Relaxed structures from a DFT study of the aqueous cleavage of the B-O bond of B(OH)2-OSi(OH)3 (a cluster model of borosilicate glass) by two HF; 3 further explicit waters, its parts already together

They can include metastable forms and fragments. Learned potentials proposed many of the starting structures.

The reactants' complex (1 B, 2 F, 13 H, 9 O and 1 Si atoms, singlet), relaxed in B3LYP-D4 in a continuum of water:
26
pbc="F F F"
O -0.742 1.831 -1.036
Si 0.7 1.779 -0.302
O 1.298 3.278 -0.081
O 1.7 0.882 -1.27
O 0.615 1.054 1.136
B 0.306 1.122 2.474
O 0.945 2.062 3.241
O -0.591 0.261 3.03
F -2.396 -0.192 -0.651
F -1.758 -1.35 1.215
O 0.979 -1.614 -1.784
O -1.343 -1.395 -2.791
O 0.545 -2.574 0.533
H -1.386 1.092 -0.903
H 1.412 3.87 -0.84
H 2.655 0.906 -1.095
H 0.678 2.037 4.172
H -1.017 -0.335 2.373
H 0.044 -1.559 -2.231
H -2.082 -0.78 0.302
H 1.292 -0.67 -1.644
H 0.833 -2.015 -0.838
H -1.767 -2.248 -2.977
H -1.849 -1 -2.04
H 1.222 -2.287 1.167
H -0.294 -2.156 0.839

The products' complex (1 B, 2 F, 13 H, 9 O and 1 Si atoms, singlet), relaxed in B3LYP-D4 in a continuum of water:
26
pbc="F F F"
O -0.78 2.211 -1.104
Si -0.621 2.036 0.525
O -1.923 1.212 1.05
O -0.621 3.55 1.136
O 0.762 1.246 0.892
B -0.375 -2.066 1.391
O 0.429 -1.07 2.08
O 0.369 -2.683 0.303
F -1.537 -1.457 0.777
F -0.857 -3.034 2.313
O 0.79 -1.376 -1.837
O 2.375 0.541 -1.198
O -1.333 -0.1 -2.526
H -0.126 2.731 -1.597
H -1.889 0.234 0.99
H -0.392 3.679 2.069
H 0.079 -0.877 2.962
H -1.232 0.76 -2.056
H 1.2 -3.075 0.608
H 1.904 0.875 -0.395
H 0.611 -1.905 -0.965
H -0.081 -0.906 -2.109
H 3.249 0.254 -0.892
H -2.143 -0.496 -2.166
H 1.465 -0.638 -1.607
H 0.676 0.354 1.355

An intermediate (1 B, 2 F, 13 H, 9 O and 1 Si atoms, singlet), relaxed in B3LYP-D4 in a continuum of water:
26
pbc="F F F"
O -0.24 -1.121 2.059
Si -1.01 0.215 1.526
O -2.06 -0.157 0.296
O -1.967 0.796 2.715
O 0.013 1.314 0.97
B 1.103 1.675 0.128
O 2.366 1.166 0.682
O 0.948 1.093 -1.278
F 1.165 3.07 -0.042
F 2.385 -1.13 1.295
O 1.413 -1.413 -1.357
O -1.168 -2.246 -1.402
O -1.528 1.326 -2.025
H 1.155 0.079 -1.331
H -2.973 -0.389 0.525
H -1.61 0.868 3.613
H 2.422 -0.104 1.029
H -1.349 -3.094 -0.969
H -1.743 0.84 -2.837
H 0.503 -1.811 -1.359
H 3.145 1.414 0.159
H 1.777 -1.596 -0.471
H -1.556 -1.569 -0.808
H 0.012 1.221 -1.654
H 0.705 -1.24 1.826
H -1.907 0.793 -1.292

An intermediate (1 B, 2 F, 13 H, 9 O and 1 Si atoms, singlet), relaxed in B3LYP-D4 in a continuum of water:
26
pbc="F F F"
O -0.015 -1.003 2.243
Si -0.677 0.264 1.427
O -2.091 -0.312 0.797
O -1.039 1.532 2.389
O 0.437 0.627 0.334
B 0.526 1.456 -0.838
O 1.214 2.722 -0.448
O 1.282 0.719 -1.854
F -0.773 1.793 -1.348
F 0.53 3.609 1.651
O 0.778 -1.761 -1.73
O -1.784 -1.861 -1.486
O 1.67 -2.483 0.586
H 0.998 -0.749 -1.824
H -2.792 0.328 0.602
H -0.495 2.342 2.259
H 0.839 3.248 0.707
H -2.12 -2.758 -1.336
H 1.091 -2.045 1.252
H -0.242 -1.835 -1.658
H 1.218 3.386 -1.154
H 1.15 -2.07 -0.828
H -1.976 -1.363 -0.657
H 1.241 1.127 -2.732
H -0.548 -1.479 2.898
H 1.579 -3.435 0.748
